Relaxed structures from a DFT study of the aqueous cleavage of the Sn-N bond of Sn(OH)3-NHSn(OH)3 (a cluster model of the oxidised surface of a nitride of Sn) by HCl; 3 further explicit waters, its parts already together

They can include metastable forms and fragments. Learned potentials proposed many of the starting structures.

The reactants' complex (1 Cl, 14 H, 1 N, 9 O and 2 Sn atoms, singlet), relaxed in B3LYP-D4 in a continuum of water:
27
pbc="F F F"
O 0.282 1.477 -2.028
Sn 1.725 1.1 -0.668
O 3.665 1.297 -1.026
O 1.941 -0.704 -1.953
N 0.969 -0.3 0.752
Sn -0.945 -1.337 0.432
O -0.211 -1.964 -1.375
O -2.824 -2.053 0.338
O -0.251 -2.816 1.613
Cl -1.663 2.794 1.521
O 1.496 2.74 0.48
O -1.697 0.507 -0.572
O -1.521 -0.159 2.277
H 0.093 2.43 -2.069
H 4.017 2.075 -0.561
H 1.107 -1.288 -1.828
H 1.664 -1.048 0.866
H -0.89 -2.018 -2.066
H -3.401 -1.46 -0.168
H -0.925 -3.502 1.741
H 2.714 -1.259 -1.753
H 0.927 0.176 1.661
H 0.572 2.8 0.806
H -1.813 1.281 0.044
H -1.063 0.854 -1.272
H -2.367 -0.454 2.656
H -1.6 0.833 2.153

The products' complex (1 Cl, 14 H, 1 N, 9 O and 2 Sn atoms, singlet), relaxed in B3LYP-D4 in a continuum of water:
27
pbc="F F F"
O -1.726 -1.63 -2.47
Sn -0.137 -0.432 -2.057
O 0.327 -0.225 -3.995
O 0.873 -1.798 -0.94
N 1.673 0.826 -1.687
Sn 0.315 0.342 2.383
O 1.665 0.181 3.839
O 0.634 1.68 0.914
O 1.75 -0.938 1.315
Cl -1.205 1.81 3.625
O -1.229 0.935 -1.061
O -3.038 -0.29 0.531
O -0.943 -1.151 2.073
H -2.313 -1.695 -1.7
H -0.321 -0.685 -4.552
H 2.625 -0.546 1.152
H 2.542 0.293 -1.78
H 1.405 0.71 4.61
H 0.457 2.588 1.212
H 1.413 -1.3 0.418
H 0.36 -2.615 -0.828
H 1.619 1.205 -0.728
H -0.661 1.365 -0.382
H -2.444 0.209 -0.09
H 1.721 1.616 -2.336
H -3.607 0.38 0.937
H -1.754 -0.835 1.597

An intermediate (1 Cl, 14 H, 1 N, 9 O and 2 Sn atoms, singlet), relaxed in B3LYP-D4 in a continuum of water:
27
pbc="F F F"
O 2.146 1.01 -0.213
Sn 1.141 -0.072 -1.577
O 1.881 -1.853 -0.941
O 0.187 1.886 -2.052
N -0.784 -0.613 -0.898
Sn -1.641 0.288 0.967
O -2.325 1.121 2.69
O -1.251 2.091 0.03
O -1.585 -1.652 1.642
Cl -3.894 0.136 0.011
O 1.64 -0.078 -3.499
O 0.45 0.442 1.798
O 1.109 -2.157 1.728
H 2.192 1.949 -0.458
H 2.844 -1.913 -1.044
H -0.361 1.906 -2.855
H -0.805 -1.63 -0.763
H -1.587 1.272 3.302
H -1.029 2.791 0.664
H -1.984 -1.71 2.525
H -0.427 2.095 -1.248
H -1.454 -0.415 -1.65
H 2.094 -0.907 -3.724
H 0.807 -0.486 1.927
H 1.106 0.849 1.169
H 1.406 -2.13 0.787
H 0.125 -2.221 1.682

A reactant or product on its own (1 Cl, 3 H, 3 O and 1 Sn atoms, singlet), relaxed in B3LYP-D4 in a continuum of water:
8
pbc="F F F"
O 0.417 -1.44 -1.061
Sn -0.081 0.147 0.012
O 1.087 1.645 -0.508
O 0.315 0.016 1.941
Cl -2.355 0.652 -0.338
H -0.223 -2.165 -0.955
H 1.016 1.854 -1.456
H -0.175 -0.709 2.366
